Relaxed crystal structures

Mn3CoSb5 (P63/mmc), relaxed in r2SCAN+rVV10:
{"group": "P6_3/mmc", "cell": {"a": 8.659, "c": 6.131}, "sites": [["Mn", "6h", 0.4975, 0.995, 0.25], ["Co", "2a", 0, 0, 0], ["Sb", "4f", "1/3", "2/3", 0.5104], ["Sb", "6h", 0.1332, 0.2664, 0.25]]}

Mn3CoSb5 (P63mc), relaxed in r2SCAN+rVV10:
{"group": "P6_3mc", "cell": {"a": 4.004, "c": 27.486}, "sites": [["Sb", "2b", "1/3", "2/3", 0], ["Mn", "2a", 0, 0, 0.0517], ["Sb", "2b", "2/3", "1/3", 0.1056], ["Mn", "2a", 0, 0, 0.1605], ["Sb", "2b", "1/3", "2/3", 0.215], ["Mn", "2a", 0, 0, 0.2696], ["Sb", "2b", "2/3", "1/3", 0.3263], ["Co", "2a", 0, 0, 0.3634], ["Sb", "2b", "1/3", "2/3", 0.4094]]}

Mn3CoSb5 (Cmc21), relaxed in r2SCAN+rVV10:
{"group": "Cmc2_1", "cell": {"a": 4, "b": 34.33, "c": 5.457}, "sites": [["Mn", "4a", 0, 0.0035, 0], ["Mn", "4a", 0, 0.201, 0.0108], ["Mn", "4a", 0, 0.3964, 0.494], ["Co", "4a", 0, 0.3947, 0.0014], ["Sb", "4a", 0, 0.0702, 0.7231], ["Sb", "4a", 0, 0.1361, 0.2692], ["Sb", "4a", 0, 0.2711, 0.7984], ["Sb", "4a", 0, 0.3262, 0.2186], ["Sb", "4a", 0, 0.4629, 0.7708]]}

Mn3CoSb5 (P3m1), relaxed in r2SCAN+rVV10:
{"group": "P3m1", "cell": {"a": 4.094, "c": 92.46}, "sites": [["Sb", "1b", "1/3", "2/3", 0], ["Mn", "1a", 0, 0, 0.0143], ["Sb", "1c", "2/3", "1/3", 0.0298], ["Mn", "1a", 0, 0, 0.046], ["Sb", "1b", "1/3", "2/3", 0.0617], ["Co", "1a", 0, 0, 0.0743], ["Sb", "1c", "2/3", "1/3", 0.0866], ["Mn", "1a", 0, 0, 0.1025], ["Sb", "1b", "1/3", "2/3", 0.1184], ["Mn", "1a", 0, 0, 0.1341], ["Sb", "1c", "2/3", "1/3", 0.1498], ["Mn", "1a", 0, 0, 0.1657], ["Sb", "1b", "1/3", "2/3", 0.1816], ["Co", "1a", 0, 0, 0.194], ["Sb", "1c", "2/3", "1/3", 0.2065], ["Mn", "1a", 0, 0, 0.2224], ["Sb", "1b", "1/3", "2/3", 0.2382], ["Mn", "1a", 0, 0, 0.254], ["Sb", "1c", "2/3", "1/3", 0.2697], ["Mn", "1a", 0, 0, 0.2856], ["Sb", "1b", "1/3", "2/3", 0.3014], ["Co", "1a", 0, 0, 0.3139], ["Sb", "1c", "2/3", "1/3", 0.3264], ["Mn", "1a", 0, 0, 0.3422], ["Sb", "1b", "1/3", "2/3", 0.3581], ["Mn", "1a", 0, 0, 0.3738], ["Sb", "1c", "2/3", "1/3", 0.3895], ["Mn", "1a", 0, 0, 0.4054], ["Sb", "1b", "1/3", "2/3", 0.4213], ["Co", "1a", 0, 0, 0.4337], ["Sb", "1c", "2/3", "1/3", 0.4462], ["Mn", "1a", 0, 0, 0.4621], ["Sb", "1b", "1/3", "2/3", 0.478], ["Mn", "1a", 0, 0, 0.4937], ["Sb", "1c", "2/3", "1/3", 0.5094], ["Mn", "1a", 0, 0, 0.5253], ["Sb", "1b", "1/3", "2/3", 0.5411], ["Co", "1a", 0, 0, 0.5536], ["Sb", "1c", "2/3", "1/3", 0.5661], ["Mn", "1a", 0, 0, 0.5819], ["Sb", "1b", "1/3", "2/3", 0.5978], ["Mn", "1a", 0, 0, 0.6135], ["Sb", "1c", "2/3", "1/3", 0.6293], ["Mn", "1a", 0, 0, 0.6452], ["Sb", "1b", "1/3", "2/3", 0.661], ["Co", "1a", 0, 0, 0.6735], ["Sb", "1c", "2/3", "1/3", 0.686], ["Mn", "1a", 0, 0, 0.7018], ["Sb", "1b", "1/3", "2/3", 0.7177], ["Mn", "1a", 0, 0, 0.7334], ["Sb", "1c", "2/3", "1/3", 0.7492], ["Mn", "1a", 0, 0, 0.7651], ["Sb", "1b", "1/3", "2/3", 0.7809], ["Co", "1a", 0, 0, 0.7931], ["Sb", "1c", "2/3", "1/3", 0.8061], ["Mn", "1a", 0, 0, 0.8218], ["Sb", "1b", "1/3", "2/3", 0.8362], ["Sb", "1c", "2/3", "1/3", 0.8628], ["Sb", "1a", 0, 0, 0.8806], ["Sb", "1c", "2/3", "1/3", 0.9107], ["Sb", "1b", "1/3", "2/3", 0.9281], ["Sb", "1a", 0, 0, 0.9556], ["Sb", "1c", "2/3", "1/3", 0.9732]]}

Mn3CoSb5 (P63/mmc), relaxed in r2SCAN+rVV10:
{"group": "P6_3/mmc", "cell": {"a": 4.094, "c": 52.32}, "sites": [["Sb", "2a", 0, 0, 0], ["Sb", "4f", "1/3", "2/3", 0.037], ["Mn", "4f", "2/3", "1/3", 0.0658], ["Sb", "4e", 0, 0, 0.0944], ["Co", "4f", "2/3", "1/3", 0.1165], ["Sb", "4f", "1/3", "2/3", 0.1384], ["Mn", "4f", "2/3", "1/3", 0.1665], ["Sb", "4e", 0, 0, 0.1945], ["Mn", "4f", "2/3", "1/3", 0.2223], ["Sb", "2c", "1/3", "2/3", 0.25]]}

Mn3CoSb5 (C2/m), relaxed in r2SCAN+rVV10:
{"group": "C2/m", "cell": {"a": 6.882, "b": 19.814, "c": 5.466, "beta": 90.52}, "sites": [["Mn", "2a", 0, 0, 0], ["Co", "4g", 0, 0.3934, 0], ["Mn", "2c", 0, 0, 0.5], ["Mn", "4h", 0, 0.201, 0.5], ["Mn", "4h", 0, 0.3973, 0.5], ["Sb", "4i", 0.3437, 0, 0.2271], ["Sb", "8j", 0.3234, 0.205, 0.2218], ["Sb", "8j", 0.3327, 0.3968, 0.2378]]}

Mn3CoSb5 (Cmc21), relaxed in r2SCAN+rVV10:
{"group": "Cmc2_1", "cell": {"a": 3.947, "b": 33.909, "c": 5.537}, "sites": [["Mn", "4a", 0, 0.0004, 0], ["Co", "4a", 0, 0.2064, 0.0138], ["Mn", "4a", 0, 0.3922, 0.4958], ["Mn", "4a", 0, 0.3908, 0.0001], ["Sb", "4a", 0, 0.0707, 0.7483], ["Sb", "4a", 0, 0.1441, 0.2476], ["Sb", "4a", 0, 0.2696, 0.7832], ["Sb", "4a", 0, 0.3183, 0.2477], ["Sb", "4a", 0, 0.462, 0.7525]]}

Mn3CoSb5 (C2221), relaxed in r2SCAN+rVV10:
{"group": "C222_1", "cell": {"a": 6.784, "b": 57.59, "c": 5.745}, "sites": [["Mn", "4b", 0, 0.0002, 0.25], ["Mn", "4b", 0, 0.0723, 0.25], ["Mn", "4b", 0, 0.1474, 0.25], ["Mn", "4b", 0, 0.3895, 0.25], ["Mn", "4b", 0, 0.4633, 0.25], ["Mn", "4b", 0, 0.5369, 0.25], ["Mn", "4b", 0, 0.6109, 0.25], ["Mn", "4b", 0, 0.8575, 0.25], ["Mn", "4b", 0, 0.9266, 0.25], ["Co", "4b", 0, 0.2093, 0.25], ["Co", "4b", 0, 0.2641, 0.25], ["Co", "4b", 0, 0.3178, 0.25], ["Sb", "4a", 0.6573, 0, 0], ["Sb", "8c", 0.1412, 0.2366, 0.9398], ["Sb", "8c", 0.1451, 0.2921, 0.9392], ["Sb", "8c", 0.1528, 0.3522, 0.0028], ["Sb", "8c", 0.1569, 0.4264, 0.0012], ["Sb", "8c", 0.1585, 0.0365, 0.9975], ["Sb", "8c", 0.1598, 0.1093, 0.0105], ["Sb", "8c", 0.1575, 0.1804, 0.955]]}
